Relaxed point defects in GaNZn2O2 (Cmc21)

Each is one defect in a periodic cell, named by the atoms that it adds and removes. Nearby atoms may have rearranged, and its site needn't be the most stable one. Unless it was free, the lattice is the bulk crystal's, which may come from another functional.

Ga in place of one N atom (Ga13N11O24Zn24, charge -1, atomic moments summing to 0.8 μB), loosely relaxed in r2SCAN:
72
Lattice="-9.6125 0 0 -4.8062 -8.3799 0 0 0 10.4173" pbc="T T T"
Zn -8.068 -0.992 0.047
Zn -4.785 -0.989 0.051
Zn -1.504 -1 0.064
N -6.406 -3.838 1.886
N -3.239 -3.841 1.89
Ga -9.675 -3.296 1.868
O -11.198 -6.486 2.001
O -8.056 -6.479 1.987
O -4.812 -6.439 2.007
O -4.813 -0.976 2.019
O -7.936 -0.785 2.017
O -1.735 -0.716 2.007
Zn -6.454 -1.968 2.54
Zn -3.15 -1.962 2.536
Zn -9.616 -7.513 2.619
Zn -12.811 -7.36 2.633
Ga -7.997 -4.675 2.624
Ga -4.825 -4.607 2.587
Zn -6.447 -7.315 2.658
Ga -11.307 -4.698 2.688
Zn -9.659 -1.381 2.933
N -4.808 -4.609 4.5
O -12.828 -7.469 4.606
O -9.614 -7.521 4.606
O -6.396 -7.462 4.628
N -11.254 -4.646 4.596
N -7.981 -4.634 4.555
O -6.391 -1.953 4.576
O -3.211 -1.958 4.581
O -9.605 -1.824 4.895
Ga -9.612 -3.766 5.118
Zn -11.198 -6.507 5.211
Zn -8.032 -6.49 5.197
Zn -4.8 -6.454 5.226
Ga -6.391 -3.784 5.182
Ga -3.231 -3.782 5.202
Zn -4.799 -0.981 5.247
Zn -7.893 -0.906 5.283
Zn -1.708 -0.907 5.281
N -9.61 -3.844 7.052
N -6.386 -3.801 7.088
N -3.224 -3.802 7.103
O -11.214 -6.522 7.205
O -8.015 -6.522 7.195
O -4.805 -6.478 7.239
O -7.938 -0.889 7.225
O -4.803 -0.948 7.22
O -1.668 -0.897 7.224
Zn -9.61 -1.92 7.568
Ga -11.226 -4.654 7.697
Ga -7.991 -4.656 7.686
Ga -4.806 -4.622 7.803
Zn -6.406 -1.965 7.828
Zn -3.205 -1.963 7.836
Zn -12.819 -7.459 7.912
Zn -9.613 -7.489 7.865
Zn -6.411 -7.462 7.9
O -9.589 -1.833 9.526
N -7.955 -4.66 9.577
N -11.231 -4.65 9.593
N -4.793 -4.605 9.713
O -9.605 -7.521 9.835
O -6.411 -1.958 9.839
O -3.17 -1.961 9.842
O -12.803 -7.487 9.871
O -6.399 -7.498 9.854
Ga -9.58 -3.753 10.085
Zn -11.186 -6.452 10.39
Zn -8.012 -6.465 10.39
Zn -4.804 -6.467 10.394
Ga -6.422 -3.82 10.382
Ga -3.16 -3.819 10.384

Ga in place of one Zn atom (Ga13N12O24Zn23, charge +1), loosely relaxed in r2SCAN:
72
Lattice="-9.6125 0 0 -4.8062 -8.3799 0 0 0 10.4173" pbc="T T T"
Zn -8.001 -0.955 0.038
Zn -1.597 -0.957 0.04
Zn -4.799 -0.94 0.05
O -4.811 -6.453 1.89
N -9.616 -3.79 1.896
N -6.412 -3.793 1.898
N -3.208 -3.793 1.898
O -11.226 -6.453 1.995
O -8.013 -6.451 1.994
O -8.014 -0.903 2.004
O -4.807 -0.91 2.019
O -1.601 -0.9 2.006
Zn -12.809 -7.451 2.645
Zn -9.621 -7.443 2.641
Zn -6.436 -7.448 2.648
Ga -11.214 -4.602 2.587
Ga -8.018 -4.601 2.588
Ga -4.81 -4.581 2.585
Zn -9.616 -1.933 2.594
Zn -6.413 -1.93 2.595
Zn -3.204 -1.93 2.595
N -11.215 -4.586 4.503
N -8.009 -4.585 4.504
N -4.806 -4.593 4.496
O -12.821 -7.47 4.611
O -9.612 -7.469 4.616
O -6.403 -7.469 4.612
O -9.607 -1.922 4.613
O -6.403 -1.928 4.614
O -3.196 -1.928 4.614
Zn -11.211 -6.444 5.184
Zn -8.013 -6.443 5.185
Zn -4.805 -6.446 5.186
Ga -9.611 -3.772 5.185
Ga -6.408 -3.774 5.188
Ga -3.201 -3.775 5.187
Zn -8.003 -0.94 5.248
Zn -4.798 -0.936 5.242
Zn -1.595 -0.938 5.25
N -9.617 -3.793 7.106
N -6.408 -3.801 7.114
N -3.214 -3.8 7.114
O -11.224 -6.455 7.221
O -8.016 -6.454 7.221
O -4.814 -6.459 7.227
O -8.01 -0.906 7.235
O -4.808 -0.909 7.221
O -1.606 -0.905 7.236
Zn -12.817 -7.444 7.815
Zn -9.621 -7.447 7.834
Zn -6.426 -7.443 7.818
Ga -11.216 -4.604 7.787
Ga -8.018 -4.603 7.788
Ga -4.811 -4.612 7.78
Zn -9.615 -1.937 7.787
Zn -6.405 -1.936 7.778
Zn -3.212 -1.936 7.78
N -4.807 -4.664 9.74
N -11.216 -4.587 9.708
N -8.009 -4.587 9.709
O -9.613 -7.478 9.822
O -9.606 -1.919 9.815
O -6.398 -1.931 9.814
O -3.204 -1.931 9.815
O -12.902 -7.423 9.855
O -6.325 -7.425 9.854
Ga -4.809 -6.455 10.396
Zn -11.191 -6.437 10.399
Zn -8.035 -6.437 10.398
Ga -9.611 -3.77 10.395
Ga -6.425 -3.767 10.403
Ga -3.186 -3.768 10.403

O in place of one N atom (Ga26N25O53Zn52, charge +1), relaxed in r2SCAN:
156
Lattice="8.0104 -8.3799 -5.2086 8.0104 8.3799 -5.2086 12.8166 0 5.2086" pbc="T T T"
O 14.417 -0.929 -8.412
O 17.626 -0.93 -8.411
O 16.023 1.914 -8.409
Zn 12.796 -1.922 -7.822
Zn 16.021 -1.837 -7.795
Zn 14.416 0.935 -7.779
Zn 17.631 0.935 -7.781
Ga 12.821 3.77 -7.833
N 11.223 -4.582 -5.914
N 14.431 -4.581 -5.923
N 9.615 3.788 -5.889
N 12.819 3.789 -5.911
N 16.023 3.788 -5.91
O 9.616 -1.931 -5.805
O 12.824 -1.927 -5.804
O 16.019 -1.936 -5.818
O 19.221 -1.927 -5.806
O 22.424 -1.932 -5.811
O 11.219 0.898 -5.792
O 14.421 0.901 -5.8
O 17.62 0.898 -5.802
O 20.827 0.908 -5.788
O 24.029 0.908 -5.793
O 11.224 6.454 -5.803
Zn 11.224 -6.44 -5.226
Ga 9.614 -3.777 -5.226
Ga 12.817 -3.77 -5.221
Ga 16.019 -3.774 -5.212
Ga 19.226 -3.771 -5.226
Zn 8.01 -0.955 -5.172
Zn 11.214 -0.949 -5.163
Zn 14.415 -0.933 -5.152
Zn 17.628 -0.936 -5.159
Zn 20.831 -0.938 -5.171
Zn 24.022 -0.938 -5.18
Zn 9.617 1.91 -5.248
Zn 12.821 1.93 -5.229
Zn 16.022 1.929 -5.225
Zn 19.221 1.925 -5.222
Zn 22.43 1.93 -5.22
Ga 11.227 4.611 -5.236
Ga 14.422 4.603 -5.23
Zn 9.635 7.453 -5.188
N 6.412 -3.798 -3.305
N 9.615 -3.8 -3.305
N 12.819 -3.795 -3.305
N 16.02 -3.788 -3.303
N 19.223 -3.794 -3.312
N 22.432 -3.79 -3.309
O 8.01 4.568 -3.317
N 11.203 4.6 -3.314
N 14.414 4.587 -3.308
N 17.626 4.584 -3.301
N 20.827 4.593 -3.286
O 11.217 -6.457 -3.2
O 14.422 -6.445 -3.198
O 17.62 -6.445 -3.201
O 8.014 -0.911 -3.193
O 11.212 -0.913 -3.187
O 14.416 -0.904 -3.182
O 17.616 -0.908 -3.187
O 20.822 -0.91 -3.193
O 24.027 -0.906 -3.199
O 6.432 1.943 -3.204
O 9.594 1.942 -3.209
O 12.804 1.931 -3.201
O 16.013 1.927 -3.197
O 19.219 1.926 -3.188
O 22.425 1.927 -3.186
O 25.633 1.92 -3.199
O 12.821 7.484 -3.191
Zn 12.823 -7.43 -2.558
Zn 16.021 -7.437 -2.563
Ga 8.013 -4.613 -2.622
Ga 11.215 -4.609 -2.616
Ga 14.418 -4.601 -2.611
Ga 17.624 -4.601 -2.617
Ga 20.827 -4.603 -2.624
Zn 6.414 -1.938 -2.62
Zn 9.611 -1.943 -2.615
Zn 12.817 -1.937 -2.611
Zn 16.015 -1.93 -2.606
Zn 19.222 -1.934 -2.622
Zn 22.423 -1.929 -2.621
Zn 4.81 0.931 -2.569
Zn 8.015 0.917 -2.557
Zn 11.212 0.929 -2.573
Zn 14.409 0.945 -2.559
Zn 17.612 0.938 -2.559
Zn 20.82 0.931 -2.566
Zn 24.03 0.936 -2.565
Ga 6.345 3.741 -2.606
Ga 9.673 3.738 -2.605
Ga 12.818 3.775 -2.624
Ga 16.018 3.774 -2.625
Ga 19.222 3.771 -2.622
Ga 22.432 3.772 -2.622
Zn 14.422 6.449 -2.628
Zn 17.624 6.448 -2.632
Zn 11.24 6.457 -2.614
N 11.218 -4.593 -0.694
N 14.419 -4.587 -0.691
N 17.622 -4.587 -0.699
N 20.829 -4.586 -0.705
N 9.598 3.797 -0.713
N 12.81 3.791 -0.705
N 16.017 3.789 -0.703
N 19.223 3.789 -0.68
O 19.225 -7.469 -0.588
O 6.409 -1.928 -0.595
O 9.615 -1.929 -0.589
O 12.814 -1.927 -0.585
O 16.019 -1.929 -0.584
O 19.224 -1.933 -0.598
O 1.608 0.914 -0.585
O 4.815 0.915 -0.592
O 8.008 0.907 -0.586
O 11.205 0.913 -0.594
O 14.414 0.904 -0.581
O 17.622 0.903 -0.579
O 20.828 0.897 -0.584
O 17.617 6.45 -0.601
O 20.827 6.447 -0.556
Ga 20.828 4.605 -0.096
Zn 17.619 -6.446 -0.02
Zn 20.828 -6.443 -0.02
Ga 9.614 -3.779 -0.017
Ga 12.815 -3.774 -0.007
Ga 16.022 -3.776 -0.009
Ga 19.227 -3.778 -0.017
Zn 4.818 -0.929 0.041
Zn 8.013 -0.944 0.043
Zn 11.214 -0.931 0.041
Zn 14.419 -0.941 0.046
Zn 17.627 -0.948 0.038
Zn 6.412 1.931 -0.007
Zn 9.608 1.926 -0.009
Zn 12.814 1.928 -0.019
Zn 16.016 1.928 -0.02
Zn 19.228 1.912 -0.034
Ga 14.415 4.604 -0.02
Ga 17.609 4.61 -0.027
Zn 19.204 7.452 0.019
N 16.021 -3.795 1.913
N 17.634 4.602 1.893
O 8.013 -0.903 2.019
O 11.218 -0.9 2.025
O 14.423 -0.903 2.031
O 17.632 -0.907 2.017
O 12.821 1.929 2.008
O 16.036 1.934 2.009
Zn 12.818 -1.917 2.587
Zn 16.028 -1.93 2.585
Zn 11.213 0.952 2.64
Zn 14.427 0.95 2.641
Ga 16.017 3.779 2.586

N in place of one O atom (Ga26N27O51Zn52, charge -1), relaxed in r2SCAN:
156
Lattice="8.0104 -8.3799 -5.2086 8.0104 8.3799 -5.2086 12.8166 0 5.2086" pbc="T T T"
O 14.388 -0.927 -8.393
O 17.647 -0.928 -8.392
N 16.018 1.911 -8.421
Zn 12.8 -1.933 -7.831
Zn 16.017 -1.911 -7.842
Zn 14.47 0.968 -7.8
Zn 17.559 0.963 -7.791
Ga 12.828 3.774 -7.848
N 11.21 -4.597 -5.918
N 14.417 -4.591 -5.919
N 9.612 3.797 -5.917
N 12.818 3.798 -5.922
N 16.023 3.818 -5.907
O 9.609 -1.931 -5.816
O 12.805 -1.94 -5.804
O 16.017 -1.933 -5.807
O 19.232 -1.933 -5.805
O 22.436 -1.928 -5.811
O 11.201 0.902 -5.792
O 14.393 0.893 -5.777
O 17.643 0.894 -5.772
O 20.837 0.904 -5.793
O 24.035 0.91 -5.799
O 11.207 6.457 -5.81
Zn 16.016 1.929 -5.289
Zn 8.009 -6.455 -5.155
Zn 11.187 -6.459 -5.214
Ga 9.602 -3.786 -5.225
Ga 12.81 -3.788 -5.23
Ga 16.018 -3.778 -5.237
Ga 19.228 -3.78 -5.238
Zn 8.009 -0.95 -5.175
Zn 11.209 -0.948 -5.17
Zn 14.411 -0.945 -5.181
Zn 17.622 -0.943 -5.178
Zn 20.833 -0.942 -5.176
Zn 24.039 -0.934 -5.177
Zn 9.606 1.938 -5.235
Zn 12.816 1.936 -5.246
Zn 19.224 1.931 -5.24
Zn 22.435 1.929 -5.225
Ga 11.219 4.61 -5.241
Ga 14.422 4.612 -5.241
Zn 9.606 7.462 -5.155
N 6.407 -3.765 -3.311
N 9.617 -3.768 -3.31
N 12.819 -3.798 -3.312
N 16.02 -3.799 -3.316
N 19.221 -3.798 -3.321
N 22.432 -3.798 -3.322
N 8.008 4.594 -3.314
N 11.219 4.588 -3.319
N 14.421 4.591 -3.315
N 17.628 4.591 -3.312
N 20.828 4.593 -3.311
O 11.241 -6.456 -3.197
O 14.43 -6.454 -3.204
O 17.625 -6.45 -3.221
O 8.009 -0.891 -3.197
O 11.218 -0.902 -3.193
O 14.42 -0.919 -3.195
O 17.621 -0.914 -3.193
O 20.823 -0.911 -3.196
O 24.014 -0.908 -3.197
O 6.401 1.932 -3.207
O 9.608 1.936 -3.207
O 12.815 1.929 -3.209
O 16.022 1.931 -3.224
O 19.23 1.931 -3.203
O 22.417 1.927 -3.198
O 25.598 1.927 -3.203
O 12.831 7.476 -3.191
Zn 12.82 -7.436 -2.566
Zn 16.032 -7.434 -2.567
Ga 8.012 -4.671 -2.646
Ga 11.204 -4.61 -2.633
Ga 14.418 -4.607 -2.625
Ga 17.623 -4.608 -2.628
Ga 20.827 -4.607 -2.636
Zn 6.41 -1.925 -2.626
Zn 9.606 -1.929 -2.629
Zn 12.815 -1.94 -2.632
Zn 16.02 -1.943 -2.629
Zn 19.222 -1.942 -2.63
Zn 22.422 -1.943 -2.629
Zn 4.795 0.943 -2.568
Zn 8.005 0.95 -2.573
Zn 11.213 0.943 -2.583
Zn 14.425 0.937 -2.602
Zn 17.62 0.943 -2.595
Zn 20.819 0.933 -2.567
Zn 24.027 0.937 -2.565
Ga 6.405 3.783 -2.631
Ga 9.613 3.788 -2.635
Ga 12.82 3.776 -2.639
Ga 16.024 3.773 -2.64
Ga 19.227 3.778 -2.628
Ga 22.43 3.778 -2.63
Zn 11.229 6.448 -2.625
Zn 14.428 6.447 -2.631
Zn 17.636 6.448 -2.625
N 11.216 -4.586 -0.708
N 14.42 -4.589 -0.704
N 17.626 -4.591 -0.709
N 20.828 -4.59 -0.73
N 9.613 3.795 -0.715
N 12.82 3.795 -0.72
N 16.025 3.79 -0.716
N 19.227 3.794 -0.706
O 19.213 -7.482 -0.637
O 6.403 -1.911 -0.596
O 9.615 -1.915 -0.6
O 12.817 -1.929 -0.607
O 16.026 -1.931 -0.604
O 19.226 -1.929 -0.609
O 1.61 0.897 -0.635
O 4.8 0.909 -0.591
O 8.007 0.909 -0.593
O 11.214 0.912 -0.602
O 14.42 0.903 -0.614
O 17.627 0.904 -0.607
O 20.824 0.901 -0.588
O 17.627 6.453 -0.599
O 20.824 6.458 -0.596
Zn 17.648 -6.455 -0.013
Ga 9.613 -3.77 -0.028
Ga 12.815 -3.776 -0.024
Ga 16.026 -3.781 -0.022
Ga 19.236 -3.785 -0.017
Zn 4.796 -0.935 0.04
Zn 8.012 -0.938 0.038
Zn 11.218 -0.934 0.025
Zn 14.422 -0.942 0.019
Zn 17.63 -0.942 0.028
Zn 6.4 1.931 -0.022
Zn 9.612 1.936 -0.033
Zn 12.822 1.935 -0.044
Zn 16.022 1.927 -0.039
Zn 19.225 1.932 -0.027
Ga 14.424 4.6 -0.032
Ga 17.622 4.607 -0.025
Ga 20.827 4.613 -0.024
Zn 19.227 7.465 0.053
N 16.019 -3.789 1.897
N 17.617 4.585 1.895
O 8.021 -0.903 2.017
O 11.221 -0.907 1.999
O 14.417 -0.91 1.994
O 17.617 -0.897 2.008
O 12.82 1.93 1.973
O 16.02 1.928 1.984
Zn 12.818 -1.926 2.588
Zn 16.02 -1.928 2.583
Zn 11.223 0.946 2.619
Zn 14.413 0.94 2.621
Ga 16.018 3.769 2.581
